Relaxed crystal structures

SiO2 (C2/m), relaxed in r2SCAN+rVV10:
{"group": "C2/m", "cell": {"a": 10.45, "b": 15.023, "c": 8.897, "beta": 105.68}, "sites": [["Si", "8j", 0.0959, 0.1025, 0.3109], ["Si", "8j", 0.1481, 0.2556, 0.1052], ["Si", "8j", 0.1942, 0.1027, 0.6705], ["O", "4e", 0.25, 0.25, 0], ["O", "4g", 0, 0.2744, 0], ["O", "4i", 0.1326, 0, 0.289], ["O", "4i", 0.2412, 0, 0.6866], ["O", "8j", 0.0639, 0.1146, 0.734], ["O", "8j", 0.1551, 0.1623, 0.1967], ["O", "8j", 0.1597, 0.1327, 0.4896], ["O", "8j", 0.1882, 0.3362, 0.2287]]}
